Relaxed surfaces of Cu3PSe4 (I-42m)

Miller indices refer to the conventional cell with roughly a = 5.4 Å, c = 10.6 Å. A slab's termination, or an adsorbate's site, needn't be the most stable one. Unless it was free, the lattice is the bulk crystal's, which may come from another functional.

A (110) slab (9 Cu, 3 P and 12 Se atoms), relaxed in r2SCAN with the first 8 atoms held:
24
Lattice="6.6631 0 0 -2.1296 6.3136 0 0 0 23.9415" pbc="T T F"
P 0 0 10.956
Se -0.001 2.287 10.956
Cu 2.267 3.157 10.956
Se 2.366 5.583 10.956
Se -1.045 5.535 12.814
Cu 3.332 0 12.9
Cu -1.065 3.157 12.9
Se 3.351 2.378 12.985
Se 0.086 2.515 6.957
P 2.297 3.135 6.993
Se 2.178 5.428 6.957
Cu 6.286 0.271 7.58
Cu 3.39 0.037 8.936
Cu 5.582 3.089 8.936
Se 3.292 2.42 8.957
Se -1.012 5.511 9.114
Se 0.128 2.369 14.84
Se 2.33 5.435 14.84
P 2.292 3.139 14.856
Cu -1.934 6.173 15.029
Cu -1.217 3.754 16.165
Cu 0.587 6.267 16.165
Se 3.403 2.341 16.585
Se -1.334 5.742 17.264

A (102) slab (18 Cu, 6 P and 24 Se atoms), relaxed in r2SCAN:
48
Lattice="5.4961 0 0 0 15.4273 0 0 0 23.8919" pbc="T T F"
Se 4.273 1.92 6.798
Se 4.232 9.431 7.023
Se 4.137 5.949 7.06
P 0.157 7.639 7.085
Se 3.927 13.398 7.232
Cu 5.072 3.901 7.601
Cu 5.088 15.416 7.726
Cu 5.11 11.43 7.762
Cu 3.074 1.9 8.782
Cu 2.865 9.529 8.942
Cu 2.776 5.764 9.024
Se 1.413 3.744 9.077
Se 1.351 7.693 9.087
Se 1.492 11.504 9.108
P 2.734 13.443 9.095
Se 1.524 15.416 9.058
Se 4.167 1.946 10.936
Cu 0.029 15.402 10.917
P 0.066 3.767 10.958
Se 4.25 5.66 10.963
Se 4.097 9.542 11.025
Cu 5.489 11.514 10.978
Se 4.084 13.488 10.979
Cu 0.035 7.651 11.056
Cu 2.783 5.7 12.836
Cu 2.741 1.837 12.914
Se 1.349 3.808 12.867
Se 1.502 7.691 12.929
P 2.814 9.584 12.934
Se 1.336 15.29 12.913
Se 1.419 11.405 12.956
Cu 2.777 13.376 12.975
Se 4.24 1.847 14.783
Se 4.099 5.658 14.805
Se 4.161 9.607 14.815
Se 4.272 13.362 14.834
P 5.482 15.335 14.797
Cu 0.117 3.822 14.95
Cu 0.028 7.587 14.868
Cu 0.326 11.45 15.11
Cu 2.362 1.921 16.129
Cu 2.34 13.363 16.166
Cu 2.324 9.45 16.291
Se 1.179 15.38 16.66
P 2.905 5.712 16.807
Se 1.389 7.402 16.832
Se 1.484 3.92 16.868
Se 1.525 11.431 17.094

A (211) slab (15 Cu, 5 P and 20 Se atoms), relaxed in r2SCAN with the first 16 atoms held:
40
Lattice="6.6631 0 0 -0.1371 10.2368 0 0 0 26.9401" pbc="T T F"
Cu 5.461 5.103 11.265
Se 3.214 5.791 11.639
Cu 4.396 1.445 11.864
Se 2.129 2.249 12.194
Cu 3.194 8.024 12.463
Se 0.947 8.777 12.679
P 2.13 4.366 13.062
Se -0.038 5.041 13.34
Cu 1.065 0.707 13.662
Se 5.481 1.395 14.036
Cu 6.526 7.286 14.261
Se 4.258 8.09 14.591
Cu 5.461 3.628 14.86
Se 3.214 4.381 15.076
P 4.259 10.206 15.459
Se 2.229 0.645 15.736
Se 4.251 1.358 7.15
Cu 6.174 0.739 8.168
P 4.303 3.399 8.234
Se 2.062 3.713 8.449
Cu 3.717 0.06 8.99
Se 1.155 10.106 9.255
Se 6.374 6.72 9.669
Cu 1.675 5.498 9.878
Cu 0.999 2.192 9.955
Se 5.381 2.952 10.286
P -0.082 8.71 10.666
Se 4.399 9.432 10.964
Cu 3.394 6.525 16.235
Se 1.066 7.184 16.356
Cu 0.564 9.421 16.735
Cu 2.324 2.869 16.786
Se -0.045 3.619 16.921
Se 5.34 0.094 17.48
P 0.055 5.728 17.839
Cu 4.819 2.522 17.914
Se 4.628 6.467 18.29
Cu 3.313 4.574 18.671
Se 2.868 2.387 19.052
Se 1.304 5.667 19.601

A (101) slab (18 Cu, 6 P and 24 Se atoms), relaxed in r2SCAN with the first 22 atoms held:
48
Lattice="6.6631 0 0 -2.1296 10.0138 0 0 0 28.8418" pbc="T T F"
Se 0.001 1.574 11.296
Se 2.268 6.581 11.296
Cu 4.396 1.026 11.971
Cu 0 6.033 11.971
Se 3.312 3.092 12.645
Se -1.084 8.099 12.645
Cu 1.065 2.534 13.196
Cu 3.332 7.541 13.196
Se -0.099 4.503 13.854
Se 2.168 9.51 13.854
P 4.396 4.043 14.421
P 0 9.05 14.421
Se 1.045 0.969 14.988
Se 3.312 5.975 14.988
Cu 5.461 0.544 15.646
Cu 1.065 5.551 15.646
Se 4.397 2.601 16.196
Se 0.001 7.607 16.196
Cu 2.13 2.052 16.871
Cu 4.396 7.059 16.871
Se 1.045 4.118 17.546
Se 3.312 9.125 17.546
Se 5.561 2.479 7.663
Se 1.282 7.244 7.671
Cu 6.075 0.351 8.092
Cu 3.645 1.745 8.831
Se 2.098 3.517 8.796
Cu -0.605 6.631 8.81
Se 4.4 8.318 8.876
P 0.041 3.071 9.544
P 2.199 7.981 9.489
Se 5.516 4.913 10.216
Se 1.13 9.932 10.169
Cu -1.18 9.5 10.646
Cu 3.193 4.463 10.667
Cu 5.49 3.456 18.164
Cu 1.139 8.419 18.225
Se 2.093 0.464 18.655
Se 4.267 5.461 18.654
P 6.572 0.164 19.287
P 2.117 4.951 19.365
Cu 3.272 1.982 19.932
Se 5.578 2.017 20.039
Se 0.887 6.815 19.981
Cu 5.132 6.991 20.11
Cu 2.701 7.933 20.695
Se 2.217 3.705 21.113
Se 4.633 8.957 21.215

A (111) slab (18 Cu, 6 P and 24 Se atoms), relaxed in r2SCAN with the first 19 atoms held:
48
Lattice="7.7727 0 0 -3.8863 11.5012 0 0 0 24.7428" pbc="T T F"
P 0 5.094 10.357
Cu 3.886 5.094 10.357
Se 3.886 0.629 10.728
Se 0 0.571 10.889
Cu 1.943 1.89 11.272
Cu 5.83 1.89 11.272
Se -2.029 8.932 11.735
Se 2.029 8.932 11.735
Cu 0 10.188 12.186
P 3.886 10.188 12.186
Se 0 5.723 12.557
Se 3.886 5.665 12.718
Cu -1.943 6.984 13.101
Cu 1.943 6.984 13.101
Se 2.029 2.524 13.564
Se 5.744 2.524 13.564
Cu 0 3.781 14.015
P 3.886 3.781 14.015
Se 3.886 10.817 14.385
Se 0 1.518 6.629
Se 3.886 1.815 7.368
Cu 1.546 2.436 8.023
Cu 6.227 2.436 8.023
Se -1.809 10.208 8.048
Se 1.809 10.208 8.048
Cu 0 0.06 8.473
P 0 11.424 8.544
Se 0 6.909 9.046
Se 3.886 6.995 9
Cu -1.98 8.246 9.411
Cu 1.98 8.246 9.411
Se 1.877 3.833 9.874
Se 5.896 3.833 9.874
Se 0 10.662 14.515
Cu 1.998 0.566 15.015
Cu 5.774 0.566 15.015
Cu 3.886 8.669 15.279
Se -1.824 7.581 15.435
Se 1.824 7.581 15.435
P 0 8.944 16.035
Cu 1.858 5.425 16.243
Cu 5.914 5.425 16.243
Se 3.886 4.267 16.259
Se 0 4.098 16.416
Cu 3.886 1.992 17.041
Se 1.791 0.928 17.343
Se 5.981 0.928 17.343
P 0 2.266 17.864
